Relaxed point defects in BaZnSi (P63/mmc)

Each is one defect in a periodic cell, named by the atoms that it adds and removes. Nearby atoms may have rearranged, and its site needn't be the most stable one. Unless it was free, the lattice is the bulk crystal's, which may come from another functional.

One Ba vacancy (Ba17Si18Zn18), relaxed in r2SCAN:
53
Lattice="0 0 9.8473 13.0483 0 0 -6.5242 11.3002 0" pbc="T T T"
Ba 4.232 0 0
Ba 8.817 0 0
Ba -2.116 3.665 0
Ba 2.116 3.665 0
Ba 6.524 3.767 0.033
Ba -4.408 7.635 0
Ba 4.408 7.635 0
Si 6.524 1.25 2.435
Si 0 5.019 2.429
Si 4.345 5.025 2.435
Si 8.704 5.025 2.435
Zn -2.177 6.277 2.416
Zn 2.177 6.277 2.416
Si -2.177 8.79 2.429
Si 2.177 8.79 2.429
Zn 0 10.047 2.416
Zn 0 2.443 2.477
Zn 4.343 2.507 2.479
Zn 8.705 2.507 2.479
Zn 6.524 6.285 2.479
Zn -4.408 10.078 2.477
Zn 4.408 10.078 2.477
Si 2.195 1.267 2.573
Si 10.854 1.267 2.573
Si 6.524 8.766 2.573
Ba 0 0 4.924
Ba 4.358 0 4.924
Ba 8.69 0 4.924
Ba -2.179 3.774 4.924
Ba 2.179 3.774 4.924
Ba 6.524 3.767 4.936
Ba -4.345 7.526 4.924
Ba 0 7.533 4.911
Ba 4.345 7.526 4.924
Si 0 2.534 7.274
Si -4.329 10.033 7.274
Si 4.329 10.033 7.274
Zn 2.116 1.222 7.37
Zn 10.932 1.222 7.37
Zn 6.524 1.253 7.431
Si 4.347 2.51 7.419
Si 8.701 2.51 7.419
Zn 0 5.015 7.368
Zn 4.348 5.023 7.431
Zn 8.701 5.023 7.431
Si -2.179 6.275 7.412
Si 2.179 6.275 7.412
Si 6.524 6.281 7.419
Zn -2.181 8.793 7.368
Zn 2.181 8.793 7.368
Zn 6.524 8.857 7.37
Si 0 10.05 7.412
Ba 0 7.533 9.814

One Zn vacancy (Ba18Si18Zn17), relaxed in r2SCAN:
53
Lattice="0 0 9.8473 13.0483 0 0 -6.5242 11.3002 0" pbc="T T T"
Ba 0 0.072 0.094
Ba -2.112 3.731 0.094
Ba 2.112 3.731 0.094
Si 2.344 1.158 2.462
Si 6.524 1.23 2.462
Si 10.705 1.158 2.462
Zn 4.381 2.509 2.462
Zn 8.667 2.509 2.462
Si 4.353 5.025 2.462
Si 8.695 5.025 2.462
Si 0 5.217 2.462
Zn -2.189 6.306 2.462
Zn 2.189 6.306 2.462
Zn 6.524 6.278 2.462
Si -2.152 8.802 2.462
Si 2.152 8.802 2.462
Si 6.524 8.784 2.462
Zn -4.332 10.018 2.462
Zn 0 10.045 2.462
Zn 4.332 10.018 2.462
Ba 0 0.072 4.829
Ba -2.112 3.731 4.829
Ba 2.112 3.731 4.829
Ba 6.524 3.778 4.934
Ba 4.359 7.528 4.934
Ba 8.689 7.528 4.934
Ba 0 7.546 4.973
Ba -2.164 11.294 4.973
Ba 2.164 11.294 4.973
Zn 2.162 1.263 7.385
Zn 6.524 1.276 7.385
Zn 10.886 1.263 7.385
Si 0 2.511 7.385
Si 4.332 2.524 7.385
Si 8.716 2.524 7.385
Zn 0 5.008 7.385
Zn 4.33 5.011 7.385
Zn 8.718 5.011 7.385
Si -2.177 6.256 7.385
Si 2.177 6.256 7.385
Si 6.524 6.278 7.385
Zn -2.193 8.779 7.385
Zn 2.193 8.779 7.385
Zn 6.524 8.811 7.385
Si 0 10.045 7.385
Si -4.37 10.053 7.385
Si 4.37 10.053 7.385
Ba 6.524 3.778 9.837
Ba 0 7.546 9.798
Ba 4.359 7.528 9.837
Ba 8.689 7.528 9.837
Ba -2.164 11.294 9.798
Ba 2.164 11.294 9.798

One Si vacancy (Ba18Si17Zn18), relaxed in r2SCAN:
53
Lattice="0 0 9.8473 13.0483 0 0 -6.5242 11.3002 0" pbc="T T T"
Ba 6.524 3.774 0.017
Ba 4.356 7.53 0.017
Ba 8.692 7.53 0.017
Ba 0 7.56 0.064
Ba -2.152 11.287 0.064
Ba 2.152 11.287 0.064
Si 2.16 1.264 2.462
Si 6.524 1.268 2.462
Si 10.889 1.264 2.462
Zn 0 2.511 2.462
Zn 4.34 2.521 2.462
Zn 8.709 2.521 2.462
Si 0 5.005 2.462
Si 4.341 5.018 2.462
Si 8.707 5.018 2.462
Zn -2.178 6.265 2.462
Zn 2.178 6.265 2.462
Zn 6.524 6.278 2.462
Si -2.186 8.783 2.462
Si 2.186 8.783 2.462
Si 6.524 8.799 2.462
Zn -4.363 10.048 2.462
Zn 0 10.045 2.462
Zn 4.363 10.048 2.462
Ba 2.178 3.768 4.939
Ba 6.524 3.774 4.907
Ba 10.871 3.768 4.939
Ba 4.356 7.53 4.907
Ba 8.692 7.53 4.907
Ba 0 7.56 4.86
Ba -2.152 11.287 4.86
Ba 2.152 11.287 4.86
Ba 6.524 11.297 4.939
Zn 2.455 1.094 7.385
Zn 10.593 1.094 7.385
Zn 6.524 1.218 7.385
Si 4.386 2.536 7.385
Si 8.662 2.536 7.385
Zn 4.37 5.034 7.385
Zn 8.678 5.034 7.385
Zn 0 5.346 7.385
Si -2.214 6.298 7.385
Si 2.214 6.298 7.385
Si 6.524 6.278 7.385
Zn -2.142 8.808 7.385
Zn 2.142 8.808 7.385
Zn 6.524 8.765 7.385
Si -4.352 10 7.385
Si 0 10.045 7.385
Si 4.352 10 7.385
Ba 2.178 3.768 9.832
Ba 10.871 3.768 9.832
Ba 6.524 11.297 9.832
